Relaxed structures: P-3m1 SnSe2(0001) on P42/mnm SnO2(110)

7 cells of SnSe2(0001) on 4 of SnO2(110), with [1-100] along [001]; the film is strained by +0.1% and −3.5% in the plane and +2.3% along its normal. The learned potential PET-MAD placed the film on the substrate, for up to three pairs of terminations. DFT then relaxed up to 6 Å on each side of the interface, with the rest of the substrate held and the rest of the film rigid, and the same atoms of each slab alone.

The interface (96 O, 56 Se and 76 Sn atoms), relaxed in r2SCAN+rVV10:
228
Lattice="-6.4097 0 0 -3.2048 -13.4405 0 0 0 57.6" pbc="T T F"
O -6.411 -6.72 6.811
O -3.206 -6.72 6.811
O -3.206 0 6.811
O -0.001 0 6.811
O -8.012 -11.33 7.984
O -4.807 -11.33 7.984
O -8.013 -8.841 7.981
O -4.808 -8.841 7.981
Sn -4.808 -6.724 7.976
Sn -1.603 -6.724 7.976
O -4.807 -4.609 7.984
O -1.602 -4.609 7.984
O -4.808 -2.12 7.981
O -1.603 -2.12 7.981
Sn -4.808 -0.004 7.976
Sn -1.603 -0.004 7.976
Sn -6.411 -10.085 8.246
Sn -3.206 -10.085 8.246
Sn -6.411 -3.365 8.246
Sn -3.206 -3.365 8.246
O -6.408 -6.724 9.424
O -3.203 -6.724 9.424
O -6.408 -0.004 9.424
O -3.203 -0.004 9.424
O -6.41 -10.081 10.239
O -3.205 -10.081 10.239
O -6.41 -3.361 10.239
O -3.205 -3.361 10.239
O -8.012 -12.128 11.517
O -4.807 -12.128 11.517
O -8.012 -8.038 11.518
O -4.807 -8.038 11.518
Sn -6.41 -6.723 11.47
Sn -3.205 -6.723 11.47
O -4.807 -5.407 11.517
O -1.602 -5.407 11.517
O -4.807 -1.317 11.518
O -1.603 -1.317 11.518
Sn -3.205 -0.002 11.47
Sn 0 -0.002 11.47
Sn -8.012 -10.083 11.559
Sn -4.808 -10.083 11.559
Sn -4.808 -3.363 11.559
Sn -1.603 -3.363 11.559
O -6.41 -10.08 12.816
O -3.205 -10.08 12.816
O -6.41 -3.36 12.816
O -3.205 -3.36 12.816
O -6.41 -6.72 13.564
O -3.205 -6.72 13.564
O -3.205 0 13.564
O 0 0 13.564
O -8.012 -11.386 14.87
O -4.807 -11.386 14.87
Sn -6.41 -10.08 14.87
Sn -3.205 -10.08 14.87
O -8.012 -8.774 14.87
O -4.807 -8.774 14.87
Sn -4.807 -6.72 14.87
Sn -1.602 -6.72 14.87
O -4.807 -4.666 14.87
O -1.602 -4.666 14.87
Sn -6.41 -3.36 14.87
Sn -3.205 -3.36 14.87
O -4.807 -2.054 14.87
O -1.602 -2.054 14.87
Sn -4.807 0 14.87
Sn -1.602 0 14.87
O -6.41 -6.72 16.176
O -3.205 -6.72 16.176
O -3.205 0 16.176
O 0 0 16.176
O -6.41 -10.08 16.924
O -3.205 -10.08 16.924
O -6.41 -3.36 16.924
O -3.205 -3.36 16.924
O -8.012 -12.134 18.23
O -4.807 -12.134 18.23
Sn -8.012 -10.08 18.23
Sn -4.807 -10.08 18.23
O -8.012 -8.026 18.23
O -4.807 -8.026 18.23
Sn -6.41 -6.72 18.23
Sn -3.205 -6.72 18.23
O -4.807 -5.414 18.23
O -1.602 -5.414 18.23
Sn -4.807 -3.36 18.23
Sn -1.602 -3.36 18.23
O -4.807 -1.306 18.23
O -1.602 -1.306 18.23
Sn -3.205 0 18.23
Sn 0 0 18.23
O -6.41 -10.08 19.536
O -3.205 -10.08 19.536
O -6.41 -3.36 19.536
O -3.205 -3.36 19.536
O -6.41 -6.72 20.284
O -3.205 -6.72 20.284
O -3.205 0 20.284
O 0 0 20.284
Sn -4.808 -6.719 21.548
Sn -1.603 -6.721 21.548
Sn -4.807 0 21.548
Sn -1.603 0 21.548
O -8.012 -11.397 21.586
O -4.808 -11.397 21.581
Sn -6.41 -10.08 21.624
Sn -3.206 -10.08 21.624
O -8.013 -8.764 21.583
O -4.808 -8.762 21.582
O -4.808 -4.676 21.583
O -1.603 -4.678 21.583
Sn -6.411 -3.36 21.624
Sn -3.205 -3.36 21.624
O -4.808 -2.043 21.585
O -1.603 -2.044 21.581
O -6.411 -6.719 22.874
O -3.206 -6.721 22.874
O -3.205 0 22.873
O -0.001 0 22.871
O -6.406 -10.078 23.665
O -3.213 -10.078 23.664
O -6.416 -3.361 23.665
O -3.203 -3.361 23.665
Sn -6.412 -6.717 24.868
Sn -3.208 -6.722 24.868
Sn -3.206 0 24.868
Sn -0.004 0.001 24.864
O -8.015 -12.19 25.085
O -4.809 -12.188 25.09
Sn -8.017 -10.081 25.09
Sn -4.811 -10.079 25.104
O -8.013 -7.974 25.062
O -4.812 -7.967 25.125
O -4.808 -5.464 25.061
O -1.607 -5.473 25.125
Sn -4.812 -3.358 25.091
Sn -1.606 -3.36 25.102
O -1.604 -1.253 25.084
O -4.811 -1.248 25.095
O -6.421 -10.09 26.273
O -3.202 -10.079 26.275
O -6.409 -3.363 26.275
O -3.215 -3.349 26.274
Se -8.109 -11.61 28.699
Se -4.898 -9.644 28.743
Se -8.102 -7.735 28.695
Se -4.896 -5.849 28.69
Se -1.695 -3.944 28.735
Se -4.905 -1.969 28.7
Se -1.694 -0.068 28.656
Sn -5.969 -11.588 30.281
Sn -2.768 -9.672 30.292
Sn -5.958 -7.747 30.32
Sn -2.751 -5.836 30.32
Sn -5.973 -3.91 30.285
Sn -2.765 -1.995 30.274
Sn -5.947 -0.07 30.299
Se -3.829 -11.604 31.882
Se -7.046 -9.677 31.889
Se -3.804 -7.743 31.911
Se -7.006 -5.836 31.91
Se -3.841 -3.905 31.884
Se -0.627 -1.98 31.876
Se -3.792 -0.071 31.887
Se -8.079 -11.588 34.999
Se -4.874 -9.668 34.999
Se -8.079 -7.748 34.999
Se -4.874 -5.828 34.999
Se -1.669 -3.908 34.999
Se -4.874 -1.988 34.999
Se -1.669 -0.068 34.999
Sn -5.943 -11.589 36.598
Sn -2.738 -9.669 36.598
Sn -5.943 -7.749 36.598
Sn -2.738 -5.829 36.598
Sn -5.943 -3.909 36.598
Sn -2.738 -1.988 36.598
Sn -5.943 -0.068 36.598
Se -3.805 -11.589 38.196
Se -7.01 -9.669 38.196
Se -3.805 -7.748 38.196
Se -7.01 -5.828 38.196
Se -3.805 -3.908 38.196
Se -0.6 -1.988 38.196
Se -3.805 -0.068 38.196
Se -8.079 -11.588 41.363
Se -4.874 -9.668 41.363
Se -8.079 -7.748 41.363
Se -4.874 -5.828 41.363
Se -1.669 -3.908 41.363
Se -4.874 -1.988 41.363
Se -1.669 -0.068 41.363
Sn -5.943 -11.589 42.962
Sn -2.738 -9.669 42.962
Sn -5.943 -7.749 42.962
Sn -2.738 -5.829 42.962
Sn -5.943 -3.909 42.962
Sn -2.738 -1.988 42.962
Sn -5.943 -0.068 42.962
Se -3.805 -11.589 44.56
Se -7.01 -9.669 44.56
Se -3.805 -7.748 44.56
Se -7.01 -5.828 44.56
Se -3.805 -3.908 44.56
Se -0.6 -1.988 44.56
Se -3.805 -0.068 44.56
Se -8.053 -11.597 47.61
Se -4.848 -9.677 47.61
Se -8.053 -7.757 47.61
Se -4.848 -5.837 47.61
Se -1.643 -3.917 47.61
Se -4.848 -1.997 47.61
Se -1.643 -0.077 47.61
Sn -5.907 -11.595 49.203
Sn -2.703 -9.675 49.203
Sn -5.907 -7.755 49.203
Sn -2.703 -5.835 49.203
Sn -5.907 -3.915 49.203
Sn -2.703 -1.995 49.203
Sn -5.907 -0.074 49.203
Se -3.766 -11.593 50.793
Se -6.971 -9.673 50.793
Se -3.766 -7.753 50.793
Se -6.971 -5.832 50.793
Se -3.766 -3.912 50.793
Se -0.561 -1.992 50.793
Se -3.766 -0.072 50.793

The strained slab of P-3m1 SnSe2(0001) alone (56 Se and 28 Sn atoms), relaxed in r2SCAN+rVV10:
84
Lattice="-6.4097 0 0 -3.2048 -13.4405 0 0 0 35.84" pbc="T T F"
Se -8.146 -11.593 6.902
Se -4.939 -9.67 6.904
Se -8.145 -7.751 6.902
Se -4.938 -5.832 6.902
Se -1.733 -3.91 6.902
Se -4.937 -1.991 6.903
Se -1.735 -0.071 6.902
Sn -6.001 -11.591 8.491
Sn -2.797 -9.671 8.491
Sn -6.002 -7.75 8.491
Sn -2.796 -5.83 8.492
Sn -6.001 -3.911 8.491
Sn -2.795 -1.991 8.492
Sn -6.002 -0.071 8.491
Se -3.862 -11.593 10.086
Se -7.067 -9.673 10.086
Se -3.863 -7.753 10.085
Se -7.067 -5.832 10.088
Se -3.863 -3.913 10.087
Se -0.656 -1.993 10.087
Se -3.863 -0.073 10.085
Se -8.119 -11.602 13.145
Se -4.915 -9.682 13.145
Se -8.119 -7.762 13.145
Se -4.915 -5.841 13.145
Se -1.71 -3.921 13.145
Se -4.915 -2.001 13.145
Se -1.71 -0.081 13.145
Sn -5.984 -11.602 14.744
Sn -2.779 -9.682 14.744
Sn -5.984 -7.762 14.744
Sn -2.779 -5.842 14.744
Sn -5.984 -3.922 14.744
Sn -2.779 -2.002 14.744
Sn -5.984 -0.082 14.744
Se -3.846 -11.602 16.342
Se -7.051 -9.682 16.342
Se -3.846 -7.762 16.342
Se -7.051 -5.842 16.342
Se -3.846 -3.922 16.342
Se -0.641 -2.002 16.342
Se -3.846 -0.082 16.342
Se -8.119 -11.602 19.509
Se -4.915 -9.682 19.509
Se -8.119 -7.762 19.509
Se -4.915 -5.841 19.509
Se -1.71 -3.921 19.509
Se -4.915 -2.001 19.509
Se -1.71 -0.081 19.509
Sn -5.984 -11.602 21.108
Sn -2.779 -9.682 21.108
Sn -5.984 -7.762 21.108
Sn -2.779 -5.842 21.108
Sn -5.984 -3.922 21.108
Sn -2.779 -2.002 21.108
Sn -5.984 -0.082 21.108
Se -3.846 -11.602 22.706
Se -7.051 -9.682 22.706
Se -3.846 -7.762 22.706
Se -7.051 -5.842 22.706
Se -3.846 -3.922 22.706
Se -0.641 -2.002 22.706
Se -3.846 -0.082 22.706
Se -8.093 -11.61 25.756
Se -4.888 -9.69 25.756
Se -8.093 -7.77 25.756
Se -4.888 -5.85 25.756
Se -1.684 -3.93 25.756
Se -4.888 -2.01 25.756
Se -1.684 -0.09 25.756
Sn -5.948 -11.608 27.349
Sn -2.743 -9.688 27.349
Sn -5.948 -7.768 27.349
Sn -2.743 -5.848 27.349
Sn -5.948 -3.928 27.349
Sn -2.743 -2.008 27.349
Sn -5.948 -0.088 27.349
Se -3.807 -11.606 28.939
Se -7.012 -9.686 28.939
Se -3.807 -7.766 28.939
Se -7.012 -5.846 28.939
Se -3.807 -3.926 28.939
Se -0.602 -2.006 28.939
Se -3.807 -0.086 28.939
